Relaxed structures from a DFT study of an adatom of In on free-standing monolayer 2H-MoS2

They can include metastable forms and reference structures, such as a clean host or a free molecule. Learned potentials proposed many of the starting structures, and made any amorphous part.

A slab (InMo36S72, charge -1), relaxed in r2SCAN+rVV10:
109
Lattice="19.0338 0 0 -9.5169 16.4837 0 0 0 19" pbc="T T F"
S -0.001 1.832 6.913
S 3.179 1.834 6.891
S 6.346 1.832 6.887
S 9.515 1.831 6.882
S 12.684 1.832 6.886
S 15.852 1.835 6.89
S -1.592 4.577 6.891
S 1.589 4.577 6.891
S 4.76 4.578 6.887
S 7.93 4.577 6.882
S 11.101 4.577 6.882
S 14.27 4.579 6.886
S -3.174 7.325 6.883
S -0.001 7.323 6.884
S 3.172 7.325 6.883
S 6.345 7.323 6.882
S 9.516 7.323 6.882
S 12.687 7.323 6.882
S -4.759 10.07 6.883
S -1.588 10.071 6.881
S 1.585 10.071 6.881
S 4.757 10.07 6.882
S 7.93 10.067 6.886
S 11.102 10.067 6.886
S -6.348 12.815 6.89
S -3.174 12.819 6.884
S -0.002 12.819 6.881
S 3.172 12.819 6.883
S 6.345 12.815 6.89
S 9.516 12.809 6.89
S -7.93 15.565 6.913
S -4.758 15.57 6.891
S -1.587 15.566 6.883
S 1.583 15.566 6.882
S 4.754 15.57 6.89
S 7.927 15.565 6.912
Mo 3.189 0.016 8.448
Mo 6.35 -0.001 8.439
Mo 9.515 0 8.434
Mo 12.681 -0.001 8.438
Mo 15.841 0.015 8.447
Mo 4.765 2.75 8.444
Mo 7.934 2.747 8.436
Mo 11.098 2.747 8.436
Mo 14.266 2.75 8.443
Mo 1.609 2.752 8.448
Mo 17.422 2.753 8.448
Mo -0.002 5.496 8.44
Mo 3.175 5.498 8.439
Mo 6.347 5.495 8.436
Mo 9.516 5.492 8.434
Mo 12.684 5.495 8.436
Mo 15.856 5.498 8.438
Mo -1.587 8.241 8.434
Mo 1.584 8.241 8.434
Mo 4.759 8.239 8.434
Mo 7.929 8.235 8.435
Mo 11.102 8.235 8.435
Mo 14.272 8.239 8.435
Mo -3.172 10.987 8.434
Mo -0.001 10.987 8.433
Mo 3.169 10.987 8.434
Mo 6.341 10.98 8.437
Mo 9.516 10.978 8.443
Mo 12.69 10.98 8.438
Mo -4.757 13.733 8.44
Mo -1.587 13.733 8.434
Mo 1.584 13.733 8.434
Mo 4.754 13.733 8.439
Mo 7.935 13.709 8.447
Mo 11.096 13.71 8.447
Mo 9.515 16.481 8.456
S 3.191 1.841 10.004
S 6.354 1.832 9.991
S 9.516 1.83 9.988
S 12.677 1.832 9.99
S 15.84 1.841 10.003
S -0.002 1.863 9.993
S -1.595 4.59 9.992
S 1.592 4.59 9.993
S 4.765 4.585 9.991
S 7.932 4.578 9.988
S 11.099 4.578 9.988
S 14.266 4.585 9.99
S -3.175 7.329 9.988
S -0.001 7.329 9.988
S 3.172 7.329 9.988
S 6.344 7.324 9.988
S 9.516 7.321 9.988
S 12.687 7.324 9.988
S -4.756 10.068 9.988
S -1.587 10.072 9.986
S 1.584 10.072 9.986
S 4.753 10.068 9.987
S 7.926 10.061 9.99
S 11.105 10.061 9.99
S -6.338 12.805 9.992
S -3.169 12.816 9.987
S -0.001 12.817 9.986
S 3.167 12.816 9.987
S 6.335 12.805 9.991
S 9.515 12.795 10.002
S -7.903 15.548 9.993
S 7.898 15.548 9.992
S -4.745 15.566 9.993
S -1.582 15.564 9.988
S 1.58 15.564 9.987
S 4.741 15.566 9.991
In 9.51 16.478 12.119

A slab (InMo36S72, charge -2, net moment 1 μB), relaxed in r2SCAN+rVV10:
109
Lattice="19.0338 0 0 -9.5169 16.4837 0 0 0 19" pbc="T T F"
S -0.002 1.837 6.938
S 3.183 1.837 6.912
S 6.346 1.833 6.911
S 9.515 1.83 6.906
S 12.685 1.833 6.912
S 15.848 1.838 6.911
S -1.59 4.581 6.915
S 1.587 4.581 6.916
S 4.761 4.578 6.911
S 7.93 4.578 6.908
S 11.1 4.578 6.908
S 14.27 4.578 6.912
S -3.175 7.327 6.909
S -0.001 7.325 6.908
S 3.172 7.327 6.909
S 6.343 7.325 6.906
S 9.515 7.323 6.908
S 12.688 7.325 6.906
S -4.759 10.07 6.909
S -1.587 10.073 6.907
S 1.584 10.073 6.908
S 4.756 10.07 6.909
S 7.931 10.068 6.911
S 11.1 10.069 6.912
S -6.344 12.816 6.915
S -3.174 12.82 6.908
S -0.002 12.819 6.908
S 3.171 12.82 6.909
S 6.341 12.816 6.916
S 9.516 12.805 6.911
S -7.926 15.563 6.938
S -4.756 15.567 6.916
S -1.585 15.567 6.909
S 1.582 15.567 6.909
S 4.753 15.567 6.916
S 7.922 15.563 6.94
Mo -0.001 -0.001 8.472
Mo 3.196 0.027 8.47
Mo 6.35 0.001 8.462
Mo 9.515 0.003 8.459
Mo 12.681 0.001 8.462
Mo 15.833 0.029 8.47
Mo 7.935 2.745 8.459
Mo 11.095 2.745 8.459
Mo 14.268 2.749 8.467
Mo 1.622 2.754 8.47
Mo 4.764 2.75 8.467
Mo 17.409 2.755 8.47
Mo -0.002 5.503 8.464
Mo 3.176 5.499 8.462
Mo 6.345 5.499 8.459
Mo 9.515 5.493 8.458
Mo 12.685 5.499 8.459
Mo 15.855 5.499 8.462
Mo -1.584 8.241 8.458
Mo 1.581 8.241 8.459
Mo 4.76 8.239 8.459
Mo 7.925 8.236 8.459
Mo 11.105 8.236 8.459
Mo 14.27 8.239 8.458
Mo -3.172 10.991 8.458
Mo -0.001 10.988 8.457
Mo 3.168 10.991 8.459
Mo 6.342 10.981 8.462
Mo 9.515 10.981 8.467
Mo 12.69 10.981 8.462
Mo -4.752 13.73 8.464
Mo -1.589 13.732 8.459
Mo 1.586 13.731 8.459
Mo 4.748 13.731 8.464
Mo 7.942 13.696 8.47
Mo 11.091 13.698 8.47
S 3.195 1.844 10.028
S 6.353 1.833 10.013
S 9.515 1.829 10.011
S 12.677 1.834 10.013
S 15.836 1.845 10.029
S -0.002 1.865 10.01
S -1.593 4.593 10.014
S 1.59 4.593 10.014
S 4.765 4.585 10.013
S 7.932 4.579 10.009
S 11.099 4.579 10.009
S 14.266 4.584 10.012
S -3.176 7.331 10.01
S -0.002 7.33 10.012
S 3.173 7.331 10.01
S 6.342 7.325 10.011
S 9.515 7.322 10.009
S 12.688 7.325 10.011
S -4.756 10.067 10.01
S -1.586 10.073 10.008
S 1.583 10.073 10.008
S 4.753 10.068 10.01
S 7.927 10.061 10.013
S 11.104 10.062 10.012
S -6.336 12.807 10.014
S -3.169 12.817 10.012
S -0.002 12.817 10.008
S 3.166 12.817 10.012
S 6.333 12.807 10.013
S 9.516 12.791 10.029
S -7.902 15.549 10.01
S 7.898 15.549 10.009
S -4.744 15.564 10.014
S -1.582 15.565 10.01
S 1.579 15.566 10.01
S 4.741 15.565 10.014
In 9.509 16.478 12.094

A slab (InMo36S72, charge -2, net moment 1 μB), relaxed in r2SCAN+rVV10:
109
Lattice="19.0338 0 0 -9.5169 16.4837 0 0 0 19" pbc="T T F"
S 0.005 1.816 6.938
S 3.175 1.823 6.917
S 6.346 1.819 6.91
S 9.515 1.819 6.91
S 12.686 1.823 6.917
S 15.855 1.816 6.938
S -1.586 4.574 6.938
S 1.596 4.573 6.913
S 4.762 4.569 6.913
S 7.93 4.568 6.907
S 11.098 4.569 6.913
S 14.265 4.573 6.913
S -3.177 7.315 6.918
S 0.004 7.315 6.918
S 3.176 7.317 6.913
S 6.345 7.315 6.908
S 9.516 7.315 6.908
S 12.685 7.317 6.913
S -4.758 10.063 6.91
S -1.586 10.062 6.911
S 1.586 10.063 6.91
S 4.759 10.061 6.907
S 7.93 10.061 6.908
S 11.102 10.061 6.907
S -6.343 12.808 6.91
S -3.173 12.808 6.908
S 0 12.808 6.908
S 3.17 12.808 6.91
S 6.344 12.804 6.913
S 9.517 12.804 6.913
S 7.93 15.545 6.913
S -7.932 15.552 6.917
S -4.758 15.556 6.91
S -1.586 15.556 6.908
S 1.585 15.556 6.91
S 4.759 15.552 6.917
Mo 4.766 2.736 8.463
Mo 7.93 2.74 8.459
Mo 11.095 2.736 8.463
Mo 17.447 2.736 8.472
Mo 1.607 2.761 8.47
Mo 14.254 2.761 8.47
Mo 0.032 5.488 8.471
Mo 3.178 5.486 8.468
Mo 6.351 5.484 8.46
Mo 9.51 5.484 8.46
Mo 12.683 5.486 8.468
Mo 15.829 5.488 8.471
Mo -1.586 8.238 8.466
Mo 1.59 8.236 8.463
Mo 4.763 8.235 8.46
Mo 7.93 8.23 8.458
Mo 11.098 8.235 8.46
Mo 14.271 8.236 8.463
Mo -3.17 10.979 8.46
Mo -0.003 10.979 8.46
Mo 3.175 10.975 8.46
Mo 6.342 10.971 8.46
Mo 9.519 10.971 8.46
Mo 12.686 10.975 8.46
Mo -4.756 13.726 8.46
Mo -1.586 13.725 8.458
Mo 1.583 13.726 8.46
Mo 4.755 13.718 8.463
Mo 7.93 13.718 8.468
Mo 11.106 13.718 8.463
Mo 6.355 16.44 8.47
Mo 9.506 16.441 8.47
Mo -6.338 16.468 8.465
Mo -3.172 16.468 8.459
Mo 0 16.468 8.459
Mo 3.166 16.468 8.465
S 0.031 1.802 10.011
S 3.187 1.82 10.013
S 6.349 1.817 10.01
S 9.512 1.817 10.01
S 12.674 1.82 10.013
S 15.83 1.801 10.011
S -1.586 4.601 10.013
S 1.608 4.579 10.028
S 4.77 4.569 10.012
S 7.93 4.568 10.012
S 11.091 4.569 10.012
S 14.253 4.579 10.028
S -3.18 7.326 10.014
S 0.008 7.326 10.014
S 3.18 7.323 10.013
S 6.346 7.316 10.01
S 9.514 7.316 10.01
S 12.681 7.323 10.013
S -4.759 10.067 10.011
S -1.586 10.068 10.012
S 1.586 10.067 10.011
S 4.759 10.061 10.012
S 7.93 10.059 10.01
S 11.102 10.061 10.012
S -6.34 12.806 10.011
S -3.172 12.809 10.01
S -0.001 12.809 10.01
S 3.167 12.806 10.011
S 6.34 12.798 10.013
S 9.521 12.798 10.013
S -7.924 15.543 10.013
S 4.751 15.543 10.013
S 7.93 15.531 10.028
S -4.753 15.553 10.011
S -1.586 15.555 10.01
S 1.58 15.553 10.011
In 17.447 2.736 12.093

A slab (InMo36S72, charge +1), relaxed in rev-vdW-DF2:
109
Lattice="19.0201 0 0 -9.5101 16.4719 0 0 0 19" pbc="T T F"
S 9.511 1.831 6.747
S 7.926 4.576 6.746
S 11.094 4.576 6.746
S -3.172 7.321 6.748
S -0.001 7.317 6.75
S 3.171 7.32 6.747
S 6.341 7.32 6.746
S 9.51 7.32 6.746
S 12.678 7.321 6.747
S -4.757 10.066 6.749
S -1.586 10.067 6.748
S 1.586 10.066 6.747
S 4.757 10.066 6.748
S 0 12.813 6.748
S -1.585 15.559 6.749
S 1.586 15.559 6.748
S 0 1.827 6.775
S 3.174 1.832 6.758
S 6.341 1.832 6.751
S 12.68 1.833 6.751
S 15.848 1.833 6.758
S -1.588 4.573 6.755
S 1.588 4.572 6.755
S 4.757 4.575 6.75
S 14.263 4.576 6.75
S 7.926 10.065 6.751
S 11.093 10.065 6.752
S -6.344 12.811 6.757
S -3.174 12.814 6.751
S 3.174 12.814 6.75
S 6.345 12.811 6.756
S 9.511 12.808 6.76
S -7.927 15.558 6.776
S -4.757 15.561 6.757
S 4.758 15.561 6.756
S 7.928 15.559 6.775
Mo 0 0.001 8.345
Mo 3.18 0.009 8.332
Mo 6.344 0.003 8.321
Mo 9.511 0.002 8.316
Mo 12.678 0.003 8.32
Mo 15.842 0.009 8.331
Mo 1.598 2.749 8.331
Mo 4.762 2.749 8.324
Mo 7.928 2.747 8.316
Mo 11.094 2.748 8.316
Mo 14.259 2.75 8.324
Mo 17.424 2.75 8.331
Mo 0 5.489 8.322
Mo 3.174 5.493 8.32
Mo 6.343 5.491 8.316
Mo 9.51 5.491 8.315
Mo 12.677 5.492 8.317
Mo 15.846 5.493 8.32
Mo -1.586 8.236 8.316
Mo 1.586 8.235 8.316
Mo 4.757 8.235 8.315
Mo 7.925 8.233 8.317
Mo 11.094 8.233 8.317
Mo 14.263 8.236 8.317
Mo -3.172 10.981 8.317
Mo 0 10.982 8.315
Mo 3.171 10.981 8.316
Mo 6.34 10.977 8.321
Mo 9.509 10.974 8.325
Mo 12.679 10.977 8.322
Mo -4.757 13.728 8.324
Mo -1.585 13.728 8.317
Mo 1.586 13.729 8.317
Mo 4.757 13.728 8.323
Mo 7.928 13.714 8.332
Mo 11.092 13.714 8.333
S 3.186 1.84 9.9
S 6.349 1.834 9.889
S 9.511 1.832 9.885
S 12.672 1.834 9.888
S 15.835 1.841 9.899
S 0.001 1.856 9.898
S -1.592 4.587 9.892
S 1.592 4.587 9.891
S 4.762 4.582 9.888
S 7.928 4.577 9.885
S 11.093 4.577 9.885
S 14.258 4.583 9.889
S -3.172 7.325 9.886
S 0 7.324 9.885
S 3.172 7.324 9.885
S 6.341 7.32 9.885
S 9.509 7.318 9.885
S 12.678 7.32 9.885
S -4.753 10.063 9.887
S -1.585 10.067 9.884
S 1.585 10.066 9.884
S 4.753 10.063 9.886
S 7.922 10.057 9.889
S 11.096 10.057 9.89
S -6.334 12.8 9.894
S -3.168 12.811 9.887
S 0.001 12.812 9.884
S 3.168 12.811 9.886
S 6.334 12.801 9.893
S 9.51 12.793 9.901
S -7.904 15.545 9.898
S 7.904 15.545 9.898
S -4.742 15.558 9.893
S -1.58 15.558 9.886
S 1.582 15.557 9.886
S 4.743 15.558 9.892
In 0.001 0.002 12.254

A slab (InMo36S72, net moment 1 μB), relaxed in rev-vdW-DF2:
109
Lattice="19.0201 0 0 -9.5101 16.4719 0 0 0 19" pbc="T T F"
S 0.001 1.833 6.821
S 3.176 1.833 6.804
S 6.342 1.831 6.801
S 9.51 1.831 6.796
S 12.678 1.832 6.8
S 15.846 1.834 6.803
S -1.588 4.575 6.804
S 1.588 4.575 6.804
S 4.757 4.576 6.8
S 7.926 4.575 6.795
S 11.095 4.576 6.796
S 14.263 4.577 6.801
S -3.171 7.322 6.798
S -0.001 7.321 6.799
S 3.17 7.321 6.797
S 6.342 7.32 6.796
S 9.51 7.32 6.796
S 12.678 7.32 6.797
S -4.756 10.066 6.799
S -1.587 10.066 6.797
S 1.585 10.066 6.796
S 4.755 10.065 6.797
S 7.926 10.063 6.801
S 11.095 10.064 6.803
S -6.343 12.809 6.807
S -3.171 12.812 6.801
S -0.001 12.812 6.796
S 3.17 12.812 6.798
S 6.342 12.809 6.804
S 9.51 12.805 6.804
S -7.923 15.556 6.822
S -4.755 15.559 6.806
S -1.585 15.556 6.799
S 1.584 15.557 6.797
S 4.755 15.56 6.804
S 7.924 15.556 6.822
Mo 0.001 0.002 8.381
Mo 3.184 0.015 8.376
Mo 6.345 0 8.368
Mo 9.51 0.002 8.364
Mo 12.675 0.001 8.367
Mo 15.836 0.016 8.374
Mo 4.76 2.748 8.371
Mo 7.928 2.747 8.364
Mo 11.092 2.747 8.364
Mo 14.26 2.748 8.371
Mo 1.606 2.75 8.375
Mo 17.416 2.751 8.375
Mo -3.173 5.495 8.367
Mo 0 5.494 8.369
Mo 3.173 5.495 8.366
Mo 6.344 5.492 8.364
Mo 9.51 5.49 8.363
Mo 12.676 5.492 8.364
Mo -1.585 8.237 8.364
Mo 1.585 8.237 8.363
Mo 4.757 8.234 8.363
Mo 7.925 8.231 8.364
Mo 11.094 8.232 8.365
Mo 14.262 8.234 8.365
Mo -6.338 10.976 8.369
Mo -3.17 10.981 8.365
Mo 0 10.981 8.362
Mo 3.169 10.981 8.363
Mo 6.337 10.976 8.367
Mo 9.51 10.976 8.372
Mo -4.753 13.725 8.371
Mo -1.585 13.726 8.365
Mo 1.584 13.726 8.363
Mo 4.752 13.725 8.368
Mo 7.93 13.707 8.375
Mo 11.088 13.707 8.376
S 3.188 1.84 9.946
S 6.35 1.832 9.934
S 9.51 1.832 9.931
S 12.671 1.832 9.932
S 15.834 1.841 9.945
S 0.001 1.859 9.937
S -1.591 4.586 9.935
S 1.592 4.587 9.935
S 4.761 4.583 9.932
S 7.927 4.576 9.931
S 11.093 4.576 9.931
S 14.259 4.582 9.933
S -3.171 7.325 9.931
S 0 7.326 9.931
S 3.171 7.325 9.93
S 6.341 7.319 9.93
S 9.509 7.318 9.931
S 12.678 7.319 9.932
S -4.752 10.062 9.933
S -1.584 10.066 9.93
S 1.584 10.066 9.929
S 4.751 10.063 9.93
S 7.921 10.057 9.933
S 11.097 10.057 9.934
S -6.335 12.801 9.937
S -3.166 12.809 9.933
S 0 12.811 9.93
S 3.166 12.809 9.93
S 6.333 12.8 9.935
S 9.509 12.793 9.946
S -7.902 15.544 9.937
S 7.901 15.544 9.935
S -4.743 15.557 9.937
S -1.581 15.555 9.932
S 1.581 15.556 9.931
S 4.743 15.557 9.934
In 19.017 -0.001 12.205
